Relaxed structures from a DFT study of these cases:
- a 2-atom Ta cluster on bare α-Al2O3(0001)
- a single Ta adatom on bare α-Al2O3(0001)
- a 3-atom Ta cluster on bare α-Al2O3(0001)
- a 4-atom Ta cluster on bare α-Al2O3(0001)
- a 5-atom Ta cluster on bare α-Al2O3(0001)
- a 6-atom Ta cluster on bare α-Al2O3(0001)

They can include metastable forms and reference structures, such as a clean host or a free molecule. Learned potentials proposed many of the starting structures, and made any amorphous part.

A slab (Al56O84Ta4), relaxed in r2SCAN+rVV10 with the first 35 atoms held:
144
Lattice="12.5758 0 0 -6.2879 10.891 0 0 0 25.3" pbc="T T F"
Al 0.001 0 2
Al 8.085 1.556 2
Al 3.594 3.112 2
Al -0.897 4.668 2
Al 7.187 6.224 2
Al 2.696 7.78 2
Al -1.796 9.336 2
O 11.002 0.59 2.137
O 1.299 1.069 2.137
O 3.871 1.453 2.137
O 6.511 2.146 2.137
O 9.383 2.625 2.137
O -0.621 3.009 2.137
O 2.019 3.702 2.137
O 4.892 4.181 2.137
O 7.464 4.565 2.137
O -2.472 5.258 2.137
O 0.401 5.737 2.137
O 2.972 6.121 2.137
O 5.612 6.814 2.137
O -4.091 7.293 2.137
O -1.519 7.677 2.137
O 1.121 8.369 2.137
O 3.994 8.848 2.137
O 6.565 9.233 2.137
O -3.37 9.925 2.137
O -0.498 10.404 2.137
O 2.074 10.789 2.137
Al 5.39 1.038 3.002
Al 0.899 2.593 3.002
Al 8.984 4.149 3.002
Al 4.492 5.705 3.002
Al 0.001 7.261 3.002
Al -4.49 8.817 3.002
Al 3.594 10.373 3.002
Al 2.697 0.517 3.288
Al 10.784 2.079 3.286
Al 6.287 3.635 3.285
Al 1.796 5.179 3.275
Al -2.694 6.744 3.289
Al 5.398 8.293 3.277
Al 0.89 9.856 3.282
O 4.292 0.059 4.288
O 6.822 0.556 4.313
O 9.58 0.931 4.303
O -0.231 1.602 4.301
O 2.298 2.103 4.277
O 5.118 2.479 4.283
O 7.863 3.188 4.284
O 10.376 3.668 4.28
O 0.605 4.03 4.27
O 3.387 4.724 4.268
O 5.896 5.234 4.287
O 8.692 5.604 4.29
O -1.121 6.287 4.275
O 1.394 6.782 4.256
O 4.209 7.174 4.266
O 6.973 7.847 4.279
O -3.092 8.343 4.28
O -0.286 8.717 4.283
O 2.485 9.402 4.271
O 4.997 9.905 4.287
O -4.773 10.265 4.278
Al 2.679 7.766 5.104
Al 8.084 1.611 5.194
Al 3.602 3.097 5.163
Al -0.906 4.66 5.164
Al 7.191 6.24 5.194
Al -1.802 9.331 5.194
Al -6.258 10.873 5.2
Al 3.602 10.37 5.503
Al 5.4 1.022 5.604
Al 0.879 2.571 5.611
Al 8.977 4.172 5.606
Al 4.526 5.693 5.604
Al -0.028 7.271 5.609
Al -4.478 8.813 5.597
O 2.208 3.586 6.42
O 0.214 5.615 6.405
O 2.976 6.34 6.38
O 1.313 8.257 6.446
O 1.092 0.948 6.471
O 3.886 1.652 6.481
O 6.707 2.004 6.507
O 9.187 2.539 6.485
O -0.621 3.23 6.486
O 4.697 4.067 6.472
O 7.455 4.778 6.498
O -2.3 5.156 6.483
O 5.791 6.724 6.466
O 8.298 7.205 6.499
O -1.53 7.901 6.461
O 3.815 8.792 6.495
O 6.582 9.44 6.482
O -3.197 9.818 6.492
O -0.661 10.298 6.506
O 11.11 0.445 6.558
O 2.194 10.889 6.634
Al 1.8 5.171 7.241
Al 2.689 0.525 7.492
Al 10.801 2.126 7.549
Al 6.255 3.669 7.522
Al -2.671 6.75 7.506
Al 5.412 8.293 7.479
Al 2.677 7.723 7.619
Al 0.866 9.79 7.552
Al 0.006 0.021 7.825
Al 8.083 1.587 7.824
Al 3.581 3.126 7.753
Al -0.881 4.714 7.753
Al 7.149 6.218 7.789
Al -1.773 9.304 7.79
Al 3.567 10.42 8.129
O 1.526 6.606 8.478
O 9.619 1.164 8.626
O -0.352 1.575 8.645
O 2.449 2.026 8.591
O 5.094 2.698 8.637
O 0.683 4.256 8.596
O 3.171 4.712 8.577
O 5.987 5.146 8.633
O 8.694 5.822 8.642
O -1.239 6.241 8.588
O 4.164 7.311 8.578
O 6.764 7.754 8.649
O -0.254 8.842 8.644
O 5.11 9.772 8.595
O -2.191 10.849 8.635
O 6.968 0.429 8.653
O 7.674 3.116 8.659
O -1.997 3.613 8.653
O -2.917 8.226 8.652
O 2.382 9.209 8.677
O -4.765 10.473 8.656
Al 5.388 1.035 8.777
Al 8.99 4.172 8.817
Al -4.494 8.809 8.776
Al 0.929 2.598 9.156
Al 4.495 5.704 9.335
Al 0 7.248 9.322
Ta 1.804 5.37 10.2
Ta 3.229 7.969 10.486
Ta 1.257 7.243 11.949
Ta 3.609 5.95 11.986

A slab (Al56O84Ta4), relaxed in r2SCAN+rVV10 with the first 35 atoms held:
144
Lattice="12.5758 0 0 -6.2879 10.891 0 0 0 25.3" pbc="T T F"
Al 0.001 0 2
Al 8.085 1.556 2
Al 3.594 3.112 2
Al -0.897 4.668 2
Al 7.187 6.224 2
Al 2.696 7.78 2
Al -1.796 9.336 2
O 11.002 0.59 2.137
O 1.299 1.069 2.137
O 3.871 1.453 2.137
O 6.511 2.146 2.137
O 9.383 2.625 2.137
O -0.621 3.009 2.137
O 2.019 3.702 2.137
O 4.892 4.181 2.137
O 7.464 4.565 2.137
O -2.472 5.258 2.137
O 0.401 5.737 2.137
O 2.972 6.121 2.137
O 5.612 6.814 2.137
O -4.091 7.293 2.137
O -1.519 7.677 2.137
O 1.121 8.369 2.137
O 3.994 8.848 2.137
O 6.565 9.233 2.137
O -3.37 9.925 2.137
O -0.498 10.404 2.137
O 2.074 10.789 2.137
Al 5.39 1.038 3.002
Al 0.899 2.593 3.002
Al 8.984 4.149 3.002
Al 4.492 5.705 3.002
Al 0.001 7.261 3.002
Al -4.49 8.817 3.002
Al 3.594 10.373 3.002
Al 2.695 0.516 3.277
Al 10.774 2.076 3.286
Al 6.295 3.628 3.284
Al 1.797 5.191 3.288
Al -2.696 6.738 3.275
Al 5.387 8.297 3.285
Al 0.903 9.857 3.284
O 4.277 0.072 4.264
O 6.799 0.564 4.287
O 9.598 0.93 4.279
O -0.211 1.616 4.289
O 2.298 2.131 4.294
O 5.118 2.493 4.275
O 7.877 3.175 4.28
O 10.398 3.668 4.281
O 0.616 4.044 4.291
O 3.356 4.716 4.312
O 5.876 5.219 4.281
O 8.69 5.594 4.269
O -1.108 6.288 4.27
O 1.405 6.785 4.293
O 4.191 7.151 4.291
O 6.957 7.844 4.277
O -3.094 8.338 4.256
O -0.276 8.713 4.261
O 2.482 9.399 4.285
O 4.989 9.89 4.282
O -4.79 10.278 4.284
Al -1.787 9.339 5.103
Al 8.1 1.561 5.194
Al 3.633 3.097 5.174
Al -0.896 4.682 5.17
Al 7.17 6.207 5.16
Al 2.693 7.793 5.196
Al 6.26 10.879 5.185
Al 0.882 2.6 5.54
Al 5.434 1.045 5.616
Al 8.97 4.127 5.61
Al 4.468 5.706 5.606
Al 0.028 7.264 5.607
Al -4.518 8.811 5.586
Al 3.588 10.38 5.595
O 3.875 1.687 6.42
O -2.284 5.149 6.43
O 8.282 7.168 6.399
O -1.515 7.895 6.41
O -3.186 9.804 6.399
O -0.678 10.283 6.441
O 8.377 0.108 6.494
O 11.181 0.47 6.487
O 1.134 0.99 6.494
O 6.715 2.06 6.471
O 9.211 2.513 6.467
O -0.587 3.205 6.509
O 4.674 4.082 6.498
O 7.471 4.786 6.488
O 0.196 5.643 6.481
O 2.953 6.327 6.512
O 5.768 6.701 6.474
O 1.291 8.285 6.491
O 3.805 8.768 6.504
O 6.584 9.472 6.488
O 2.084 3.51 6.652
Al -2.715 6.739 7.233
Al 2.736 0.511 7.273
Al 10.769 2.086 7.509
Al 6.321 3.619 7.525
Al 5.398 8.3 7.489
Al 0.884 9.9 7.485
Al 1.755 5.238 7.56
Al -1.805 9.313 7.638
Al 7.191 6.234 7.744
Al 8.079 1.596 7.793
Al 3.648 3.088 7.813
Al -0.921 4.698 7.767
Al 2.652 7.797 7.788
Al -6.247 10.872 7.797
Al 0.951 2.654 8.347
O 4.101 0.023 8.429
O -2.994 8.16 8.46
O 6.929 0.479 8.61
O 9.612 1.147 8.643
O -0.336 1.545 8.58
O 5.157 2.642 8.624
O -2.06 3.606 8.593
O 6.074 5.131 8.634
O 8.767 5.852 8.631
O -1.325 6.29 8.588
O 4.194 7.374 8.635
O 6.8 7.766 8.563
O 2.502 1.92 8.685
O 7.741 3.138 8.652
O 0.582 4.296 8.658
O 3.197 4.631 8.656
O 1.507 6.725 8.661
O -0.358 8.957 8.691
O 2.269 9.329 8.655
O 5.192 9.792 8.658
O -4.634 10.412 8.668
Al 3.601 10.376 8.744
Al 4.492 5.716 8.782
Al 9.006 4.181 9.192
Al 5.425 1.04 9.27
Al -0.003 7.291 9.27
Al -4.545 8.718 9.303
Ta -2.585 7.007 10.205
Ta 3.064 0.091 10.27
Ta -1.252 9.319 10.838
Ta -3.54 8.854 11.814

A slab (Al56O84Ta4), relaxed in r2SCAN+rVV10 with the first 35 atoms held:
144
Lattice="12.5758 0 0 -6.2879 10.891 0 0 0 25.3" pbc="T T F"
Al 0.001 0 2
Al 8.085 1.556 2
Al 3.594 3.112 2
Al -0.897 4.668 2
Al 7.187 6.224 2
Al 2.696 7.78 2
Al -1.796 9.336 2
O 11.002 0.59 2.137
O 1.299 1.069 2.137
O 3.871 1.453 2.137
O 6.511 2.146 2.137
O 9.383 2.625 2.137
O -0.621 3.009 2.137
O 2.019 3.702 2.137
O 4.892 4.181 2.137
O 7.464 4.565 2.137
O -2.472 5.258 2.137
O 0.401 5.737 2.137
O 2.972 6.121 2.137
O 5.612 6.814 2.137
O -4.091 7.293 2.137
O -1.519 7.677 2.137
O 1.121 8.369 2.137
O 3.994 8.848 2.137
O 6.565 9.233 2.137
O -3.37 9.925 2.137
O -0.498 10.404 2.137
O 2.074 10.789 2.137
Al 5.39 1.038 3.002
Al 0.899 2.593 3.002
Al 8.984 4.149 3.002
Al 4.492 5.705 3.002
Al 0.001 7.261 3.002
Al -4.49 8.817 3.002
Al 3.594 10.373 3.002
Al 2.696 0.515 3.286
Al 10.777 2.07 3.284
Al 6.291 3.633 3.287
Al 1.801 5.188 3.274
Al -2.698 6.746 3.284
Al 5.393 8.299 3.284
Al 0.897 9.855 3.28
O 4.276 0.066 4.286
O 6.786 0.566 4.283
O 9.6 0.939 4.274
O -0.207 1.618 4.287
O 2.305 2.119 4.279
O 5.113 2.489 4.281
O 7.873 3.174 4.292
O 10.4 3.661 4.301
O 0.6 4.033 4.281
O 3.374 4.717 4.284
O 5.896 5.226 4.292
O 8.698 5.598 4.291
O -1.125 6.295 4.275
O 1.397 6.775 4.256
O 4.213 7.149 4.258
O 6.976 7.847 4.285
O -3.095 8.344 4.282
O -0.297 8.717 4.279
O 2.48 9.402 4.262
O 4.997 9.894 4.278
O -4.781 10.283 4.296
Al 2.703 7.779 5.111
Al 8.094 1.555 5.178
Al 3.618 3.101 5.175
Al -0.908 4.691 5.168
Al 7.191 6.234 5.193
Al -1.813 9.336 5.183
Al 6.272 10.883 5.198
Al 0.9 2.575 5.516
Al 5.394 1.046 5.594
Al 8.976 4.142 5.607
Al 4.518 5.703 5.611
Al -0.023 7.264 5.593
Al -4.49 8.826 5.599
Al 3.608 10.372 5.613
O 8.349 0.126 6.418
O 0.198 5.61 6.408
O 2.974 6.336 6.409
O 1.302 8.247 6.398
O 3.809 8.718 6.432
O 11.193 0.481 6.457
O 1.124 1.034 6.53
O 3.887 1.664 6.476
O 6.675 2.017 6.527
O 9.205 2.523 6.498
O 2.156 3.578 6.484
O 4.685 4.068 6.482
O 7.46 4.771 6.497
O -2.283 5.125 6.475
O 5.788 6.722 6.481
O 8.303 7.208 6.499
O -1.508 7.907 6.485
O 6.577 9.453 6.489
O -3.188 9.818 6.491
O -0.673 10.299 6.48
O -0.501 3.173 6.614
Al 1.786 5.216 7.271
Al 0.92 9.843 7.284
Al 2.719 0.515 7.508
Al 10.756 2.018 7.55
Al 6.275 3.646 7.518
Al -2.686 6.746 7.494
Al 5.36 8.316 7.486
Al 2.679 7.766 7.652
Al 8.104 1.527 7.781
Al 3.611 3.132 7.773
Al -0.901 4.704 7.791
Al 7.142 6.223 7.783
Al -1.74 9.304 7.793
Al 6.248 10.868 7.808
Al 0.86 2.586 8.25
O 2.295 9.365 8.423
O 1.484 6.622 8.469
O 9.6 1.064 8.622
O -0.407 1.51 8.641
O 2.457 2.04 8.586
O 7.683 3.064 8.649
O -2.02 3.567 8.636
O 3.183 4.728 8.578
O 5.995 5.139 8.631
O 8.688 5.803 8.626
O -1.289 6.228 8.581
O 6.764 7.758 8.647
O 5.106 9.777 8.613
O -4.763 10.465 8.62
O -2.151 10.847 8.632
O 6.976 0.383 8.682
O 5.104 2.699 8.668
O 0.687 4.289 8.66
O 4.146 7.386 8.667
O -2.895 8.234 8.651
O -0.152 8.866 8.678
Al 8.977 4.146 8.804
Al -4.485 8.808 8.767
Al 5.406 1.046 8.862
Al 4.501 5.728 9.286
Al 3.61 10.361 9.289
Al -0.065 7.174 9.361
Ta 1.94 5.511 10.242
Ta 1.286 9.416 10.304
Ta 3.262 7.758 10.849
Ta 0.935 7.326 11.836

A slab (Al56O84Ta4, net moment 4 μB), relaxed in r2SCAN+rVV10 with the first 35 atoms held:
144
Lattice="12.5758 0 0 -6.2879 10.891 0 0 0 25.3" pbc="T T F"
Al 0.001 0 2
Al 8.085 1.556 2
Al 3.594 3.112 2
Al -0.897 4.668 2
Al 7.187 6.224 2
Al 2.696 7.78 2
Al -1.796 9.336 2
O 11.002 0.59 2.137
O 1.299 1.069 2.137
O 3.871 1.453 2.137
O 6.511 2.146 2.137
O 9.383 2.625 2.137
O -0.621 3.009 2.137
O 2.019 3.702 2.137
O 4.892 4.181 2.137
O 7.464 4.565 2.137
O -2.472 5.258 2.137
O 0.401 5.737 2.137
O 2.972 6.121 2.137
O 5.612 6.814 2.137
O -4.091 7.293 2.137
O -1.519 7.677 2.137
O 1.121 8.369 2.137
O 3.994 8.848 2.137
O 6.565 9.233 2.137
O -3.37 9.925 2.137
O -0.498 10.404 2.137
O 2.074 10.789 2.137
Al 5.39 1.038 3.002
Al 0.899 2.593 3.002
Al 8.984 4.149 3.002
Al 4.492 5.705 3.002
Al 0.001 7.261 3.002
Al -4.49 8.817 3.002
Al 3.594 10.373 3.002
Al 2.696 0.519 3.285
Al 10.779 2.074 3.285
Al 6.289 3.632 3.285
Al 1.798 5.185 3.28
Al -2.693 6.742 3.285
Al 5.392 8.299 3.28
Al 0.897 9.855 3.28
O 4.274 0.061 4.285
O 6.787 0.564 4.281
O 9.595 0.936 4.284
O -0.212 1.621 4.281
O 2.303 2.115 4.284
O 5.104 2.486 4.281
O 7.868 3.174 4.289
O 10.386 3.671 4.289
O 0.611 4.039 4.282
O 3.377 4.727 4.281
O 5.895 5.226 4.284
O 8.697 5.604 4.289
O -1.116 6.286 4.284
O 1.397 6.78 4.266
O 4.21 7.155 4.266
O 6.978 7.845 4.282
O -3.093 8.341 4.281
O -0.289 8.716 4.281
O 2.48 9.403 4.266
O 4.998 9.896 4.281
O -4.779 10.272 4.285
Al 2.695 7.78 5.116
Al -0.002 0.007 5.176
Al 8.083 1.555 5.181
Al 3.601 3.111 5.176
Al -0.895 4.667 5.181
Al 7.186 6.226 5.181
Al -1.799 9.33 5.176
Al 5.385 1.043 5.577
Al 0.897 2.586 5.577
Al 8.983 4.15 5.592
Al 4.5 5.699 5.604
Al -0.009 7.257 5.605
Al -4.483 8.818 5.577
Al 3.595 10.383 5.604
O 2.97 6.336 6.437
O 1.308 8.263 6.437
O 3.808 8.739 6.437
O 8.352 0.109 6.456
O 11.194 0.476 6.469
O 1.115 0.98 6.487
O 3.885 1.657 6.487
O 6.669 2.021 6.508
O 9.197 2.528 6.485
O -0.591 3.209 6.508
O 2.189 3.586 6.479
O 4.697 4.072 6.468
O 7.471 4.776 6.485
O -2.294 5.146 6.485
O 0.223 5.623 6.457
O 5.8 6.716 6.456
O 8.297 7.219 6.509
O -1.516 7.9 6.469
O 6.581 9.437 6.479
O -3.202 9.811 6.488
O -0.683 10.316 6.479
Al 1.805 5.18 7.401
Al 5.392 8.307 7.399
Al 0.89 9.851 7.399
Al 2.696 0.519 7.482
Al 10.773 2.058 7.491
Al 6.277 3.645 7.491
Al -2.676 6.745 7.492
Al 2.695 7.779 7.64
Al 8.1 1.536 7.773
Al 3.599 3.138 7.766
Al -0.887 4.692 7.773
Al 7.161 6.221 7.774
Al -1.775 9.318 7.767
Al 6.263 10.882 7.767
O 9.616 1.101 8.606
O -0.407 1.511 8.643
O 2.475 2.016 8.62
O 5.106 2.709 8.643
O 7.687 3.073 8.628
O -2.012 3.565 8.628
O 3.189 4.686 8.611
O 6.026 5.126 8.607
O 8.699 5.811 8.629
O -1.268 6.222 8.608
O 1.563 6.66 8.564
O 4.233 7.359 8.561
O -2.9 8.227 8.644
O -0.228 8.9 8.613
O 2.292 9.322 8.561
O 5.127 9.752 8.613
O -4.779 10.47 8.62
O -2.185 10.852 8.62
O 6.974 0.419 8.658
Al 5.395 1.047 8.701
Al 0.889 2.592 8.7
O 0.643 4.273 8.657
O 6.757 7.755 8.658
Al -4.485 8.808 8.699
Al 8.984 4.149 8.763
Al 4.501 5.667 9.186
Al -0.037 7.272 9.187
Al 3.622 10.402 9.185
Ta 2.116 6.423 10.666
Ta 4.167 7.961 10.658
Ta 1.808 8.968 10.66
Ta 2.701 7.79 12.828

A slab (Al56O84Ta4, net moment 2 μB), relaxed in PBEsol with the first 35 atoms held:
144
Lattice="12.5758 0 0 -6.2879 10.891 0 0 0 25.3" pbc="T T F"
Al 0.001 0 2
Al 8.085 1.556 2
Al 3.594 3.112 2
Al -0.897 4.668 2
Al 7.187 6.224 2
Al 2.696 7.78 2
Al -1.796 9.336 2
O 11.002 0.59 2.137
O 1.299 1.069 2.137
O 3.871 1.453 2.137
O 6.511 2.146 2.137
O 9.383 2.625 2.137
O -0.621 3.009 2.137
O 2.019 3.702 2.137
O 4.892 4.181 2.137
O 7.464 4.565 2.137
O -2.472 5.258 2.137
O 0.401 5.737 2.137
O 2.972 6.121 2.137
O 5.612 6.814 2.137
O -4.091 7.293 2.137
O -1.519 7.677 2.137
O 1.121 8.369 2.137
O 3.994 8.848 2.137
O 6.565 9.233 2.137
O -3.37 9.925 2.137
O -0.498 10.404 2.137
O 2.074 10.789 2.137
Al 5.39 1.038 3.002
Al 0.899 2.593 3.002
Al 8.984 4.149 3.002
Al 4.492 5.705 3.002
Al 0.001 7.261 3.002
Al -4.49 8.817 3.002
Al 3.594 10.373 3.002
Al 2.695 0.516 3.289
Al 10.774 2.077 3.297
Al 6.295 3.628 3.296
Al 1.798 5.192 3.299
Al -2.696 6.738 3.287
Al 5.387 8.297 3.297
Al 0.903 9.857 3.295
O 4.277 0.076 4.273
O 6.8 0.562 4.298
O 9.6 0.93 4.288
O -0.214 1.616 4.298
O 2.297 2.129 4.302
O 5.12 2.494 4.285
O 7.876 3.178 4.288
O 10.398 3.666 4.291
O 0.618 4.043 4.299
O 3.355 4.718 4.325
O 5.874 5.218 4.293
O 8.693 5.593 4.28
O -1.109 6.29 4.279
O 1.406 6.782 4.302
O 4.192 7.152 4.304
O 6.956 7.844 4.288
O -3.096 8.336 4.265
O -0.272 8.712 4.268
O 2.482 9.401 4.294
O 4.987 9.887 4.291
O -4.788 10.279 4.292
Al -1.786 9.34 5.115
Al 8.1 1.564 5.206
Al 3.631 3.097 5.19
Al -0.895 4.683 5.183
Al 7.172 6.205 5.174
Al 2.69 7.794 5.212
Al 6.261 10.876 5.199
Al 0.882 2.599 5.548
Al 5.434 1.045 5.632
Al 8.971 4.127 5.625
Al 4.468 5.706 5.619
Al 0.028 7.263 5.621
Al -4.516 8.81 5.6
Al 3.587 10.38 5.601
O 3.876 1.69 6.437
O -2.282 5.147 6.449
O 8.284 7.164 6.42
O -1.516 7.896 6.424
O -3.187 9.804 6.416
O 8.381 0.105 6.519
O 11.175 0.468 6.511
O 1.129 0.993 6.51
O 6.718 2.063 6.489
O 9.213 2.513 6.485
O -0.584 3.2 6.53
O 4.677 4.084 6.525
O 7.473 4.786 6.51
O 0.198 5.639 6.497
O 2.954 6.325 6.537
O 5.765 6.701 6.499
O 1.29 8.285 6.508
O 3.805 8.775 6.53
O 6.584 9.473 6.506
O -0.677 10.281 6.456
O 2.082 3.506 6.673
Al 2.732 0.514 7.297
Al -2.707 6.738 7.258
Al 10.77 2.087 7.539
Al 5.399 8.302 7.518
Al 0.879 9.901 7.513
Al 6.322 3.617 7.555
Al 1.751 5.237 7.593
Al -1.808 9.313 7.662
Al 8.082 1.599 7.817
Al 3.65 3.079 7.847
Al -0.917 4.7 7.794
Al 7.195 6.234 7.771
Al 2.644 7.795 7.819
Al -6.246 10.872 7.825
Al 0.951 2.652 8.328
O 4.102 0.03 8.445
O -2.987 8.151 8.491
O 6.936 0.479 8.639
O -0.34 1.544 8.613
O -2.051 3.603 8.629
O -1.325 6.293 8.612
O 6.798 7.765 8.597
O 9.614 1.158 8.677
O 2.501 1.909 8.714
O 5.162 2.64 8.665
O 7.739 3.137 8.691
O 0.583 4.294 8.692
O 3.186 4.625 8.689
O 6.084 5.125 8.67
Al 4.492 5.715 8.749
O 8.77 5.86 8.68
O 1.5 6.724 8.699
O 4.192 7.384 8.668
O -0.366 8.974 8.727
O 2.254 9.325 8.686
O 5.199 9.786 8.692
O -4.633 10.418 8.699
Al 3.598 10.374 8.682
Al 9.011 4.178 9.223
Al 5.432 1.03 9.32
Al -0.014 7.303 9.314
Al -4.537 8.716 9.338
Ta -2.601 6.99 10.239
Ta 3.085 0.071 10.282
Ta -1.259 9.322 10.864
Ta -3.534 8.827 11.827

A slab (Al56O84Ta4, net moment 2 μB), relaxed in rev-vdW-DF2 with the first 35 atoms held:
144
Lattice="12.5758 0 0 -6.2879 10.891 0 0 0 25.3" pbc="T T F"
Al 0.001 0 2
Al 8.085 1.556 2
Al 3.594 3.112 2
Al -0.897 4.668 2
Al 7.187 6.224 2
Al 2.696 7.78 2
Al -1.796 9.336 2
O 11.002 0.59 2.137
O 1.299 1.069 2.137
O 3.871 1.453 2.137
O 6.511 2.146 2.137
O 9.383 2.625 2.137
O -0.621 3.009 2.137
O 2.019 3.702 2.137
O 4.892 4.181 2.137
O 7.464 4.565 2.137
O -2.472 5.258 2.137
O 0.401 5.737 2.137
O 2.972 6.121 2.137
O 5.612 6.814 2.137
O -4.091 7.293 2.137
O -1.519 7.677 2.137
O 1.121 8.369 2.137
O 3.994 8.848 2.137
O 6.565 9.233 2.137
O -3.37 9.925 2.137
O -0.498 10.404 2.137
O 2.074 10.789 2.137
Al 5.39 1.038 3.002
Al 0.899 2.593 3.002
Al 8.984 4.149 3.002
Al 4.492 5.705 3.002
Al 0.001 7.261 3.002
Al -4.49 8.817 3.002
Al 3.594 10.373 3.002
Al 2.695 0.517 3.297
Al 10.775 2.076 3.305
Al 6.294 3.628 3.303
Al 1.798 5.191 3.307
Al -2.696 6.738 3.294
Al 5.386 8.297 3.305
Al 0.903 9.857 3.303
O 4.275 0.073 4.283
O 6.799 0.561 4.306
O 9.6 0.931 4.298
O -0.214 1.618 4.308
O 2.298 2.127 4.313
O 5.118 2.494 4.294
O 7.875 3.176 4.299
O 10.397 3.666 4.3
O 0.619 4.045 4.31
O 3.356 4.719 4.332
O 5.877 5.217 4.301
O 8.692 5.595 4.29
O -1.11 6.289 4.289
O 1.406 6.784 4.311
O 4.194 7.153 4.31
O 6.957 7.845 4.297
O -3.095 8.335 4.276
O -0.274 8.714 4.28
O 2.48 9.4 4.304
O 4.99 9.887 4.301
O -4.788 10.279 4.303
Al -1.787 9.339 5.13
Al 8.099 1.56 5.216
Al 3.628 3.099 5.202
Al -0.896 4.681 5.194
Al 7.171 6.207 5.186
Al 2.694 7.792 5.22
Al 6.262 10.881 5.21
Al 5.431 1.045 5.645
Al 0.885 2.602 5.577
Al 8.97 4.127 5.639
Al 4.47 5.705 5.639
Al 0.029 7.264 5.636
Al -4.517 8.81 5.614
Al 3.588 10.379 5.627
O 8.286 7.167 6.442
O -1.515 7.895 6.447
O -3.189 9.803 6.441
O 8.374 0.107 6.531
O 11.182 0.474 6.525
O 1.133 0.988 6.531
O 3.874 1.685 6.459
O 6.714 2.062 6.507
O 9.214 2.512 6.504
O -0.592 3.204 6.545
O 4.683 4.081 6.539
O 7.471 4.784 6.53
O -2.286 5.15 6.469
O 0.199 5.641 6.516
O 2.952 6.326 6.548
O 5.77 6.703 6.512
O 1.289 8.289 6.53
O 3.808 8.764 6.542
O 6.582 9.468 6.527
O -0.678 10.283 6.48
O 2.096 3.521 6.681
Al 2.733 0.512 7.324
Al -2.708 6.74 7.284
Al 10.769 2.085 7.55
Al 5.397 8.297 7.531
Al 0.882 9.901 7.531
Al 6.318 3.617 7.57
Al 1.757 5.236 7.599
Al -1.805 9.313 7.689
Al 8.08 1.594 7.835
Al -0.922 4.7 7.812
Al 7.194 6.231 7.793
Al 2.65 7.795 7.835
Al -6.248 10.87 7.842
Al 3.65 3.086 7.861
Al 0.947 2.651 8.449
O 4.103 0.026 8.488
O -2.988 8.157 8.53
O -0.345 1.538 8.649
O -1.322 6.292 8.64
O 6.796 7.762 8.624
O 6.936 0.477 8.668
O 9.612 1.152 8.706
O 2.507 1.919 8.749
O 5.159 2.642 8.688
O 7.738 3.133 8.713
O -2.053 3.602 8.654
O 0.582 4.303 8.721
O 3.191 4.627 8.72
O 6.08 5.128 8.701
O 8.767 5.85 8.709
O 1.506 6.723 8.718
O 4.193 7.378 8.698
O 2.263 9.324 8.719
O 5.195 9.787 8.723
O -4.641 10.418 8.733
O -0.366 8.967 8.76
Al 3.599 10.375 8.828
Al 4.492 5.715 8.867
Al 9.008 4.168 9.268
Al -0.005 7.294 9.346
Al 5.437 1.039 9.357
Al -4.544 8.717 9.368
Ta 3.089 0.072 10.341
Ta -2.602 6.983 10.289
Ta -1.249 9.319 10.925
Ta -3.548 8.819 11.887
